Relaxed structures from a DFT study of the reaction Ga* + SiF4(g) → [1 Si in Ga's place, with 1 F adsorbed]* + GaF3(g) at a top Ga atom (originally bonded to 3 O) on bare β-Ga2O3(010)

They can include metastable forms and reference structures, such as a clean host or a free molecule. Learned potentials proposed many of the starting structures, and made any amorphous part.

A slab (FGa47O72Si), relaxed in r2SCAN+rVV10 with the first 40 atoms held:
121
Lattice="11.595 0 0 -2.9132 11.8541 0 0 0 27.5" pbc="T T F"
O 1.456 0.069 6.014
O 7.253 0.069 6.014
O 1.499 3.641 6.036
O 7.296 3.641 6.036
O 4.134 3.983 6
O 9.931 3.983 6
O -1.263 7.878 6
O 4.535 7.878 6
O 1.372 8.219 6.035
O 7.17 8.219 6.035
O 1.416 11.791 6.014
O 7.213 11.791 6.014
Ga 1.415 1.8 6.404
Ga 7.213 1.8 6.404
Ga -0.049 4.481 6.366
Ga 5.748 4.481 6.366
Ga 2.92 7.38 6.366
Ga 8.718 7.38 6.366
Ga 1.456 10.06 6.404
Ga 7.253 10.06 6.404
Ga 4.34 0.983 7.488
Ga 10.137 0.983 7.488
Ga 3.006 4.064 7.471
Ga 8.803 4.064 7.471
Ga -0.135 7.796 7.471
Ga 5.663 7.796 7.471
Ga -1.469 10.877 7.488
Ga 4.329 10.877 7.488
O 0.099 5.854 7.574
O 5.896 5.854 7.574
O 2.772 6.006 7.574
O 8.57 6.006 7.574
O 0.068 2.008 7.723
O 5.866 2.008 7.723
O 2.818 2.07 7.684
O 8.616 2.07 7.684
O 0.053 9.79 7.684
O 5.85 9.79 7.684
O 2.803 9.852 7.722
O 8.6 9.852 7.722
O 4.475 7.79 9.04
O 1.494 0.007 9.084
O 4.29 0.008 9.092
O 10.089 0.018 9.093
O 1.553 3.875 9.132
O 7.356 3.87 9.132
O 4.185 4.061 9.056
O 9.976 4.084 9.069
O -1.322 7.791 9.052
O 1.307 7.982 9.128
O 7.104 7.983 9.116
O 4.382 11.835 9.122
Ga 1.328 1.908 9.245
Ga 0.005 4.931 9.202
Ga 5.803 4.91 9.189
Ga 2.859 6.94 9.19
Ga 8.656 6.941 9.194
Ga 1.536 9.955 9.242
Ga 7.335 9.963 9.233
Ga 7.126 1.89 9.252
Ga 3.004 4.011 10.549
Ga 5.665 7.827 10.519
Ga -0.15 7.858 10.546
Ga 4.324 0.99 10.62
Ga 10.116 1.032 10.603
Ga 8.785 4.047 10.558
O 0.093 9.801 10.646
Ga -1.448 10.852 10.594
O 0.147 1.86 10.741
O 2.778 2.046 10.677
O 8.554 2.059 10.689
O 2.802 5.91 10.685
O 5.848 5.926 10.691
O 0.032 5.954 10.712
O 8.635 5.963 10.724
O 5.909 9.806 10.65
O 2.718 10.014 10.732
O 8.526 10.002 10.719
Ga 4.351 10.822 10.652
O 5.955 1.822 10.759
O 4.385 7.878 11.977
O 1.49 3.854 12.12
O 7.298 3.9 12.111
O 10.052 3.948 12.066
O 4.253 3.952 12.074
O -1.387 7.975 12.1
O 1.4 8.027 12.144
O 7.144 8.031 12.13
O 10.001 0.087 12.214
O -1.354 11.772 12.221
O 4.246 0.057 12.254
Ga 1.295 1.859 12.344
Ga 7.121 1.909 12.343
Ga -0.016 4.962 12.307
Ga 5.775 4.989 12.318
Ga 2.877 6.875 12.285
Ga 8.667 6.947 12.33
Ga 7.344 10.011 12.287
O 4.433 11.728 12.32
Ga 1.654 9.986 12.359
Ga 5.668 7.794 13.331
Ga 4.362 1.463 13.432
Ga 2.899 4.129 13.39
Ga 8.713 4.161 13.386
Ga -0.015 7.74 13.394
Ga -1.486 10.37 13.405
Ga 10.139 1.423 13.465
O 5.669 9.664 13.582
Si 4.382 10.701 13.633
O 8.612 2.32 13.736
O 2.971 9.972 13.675
O 0.162 1.926 13.808
O 5.956 2.026 13.769
O 2.809 2.29 13.758
O 2.853 5.86 13.778
O 8.667 5.885 13.791
O -0.002 6.011 13.779
O 5.773 6.072 13.769
O 0.104 9.589 13.769
O 8.47 9.92 13.765
F 4.672 11.608 14.896
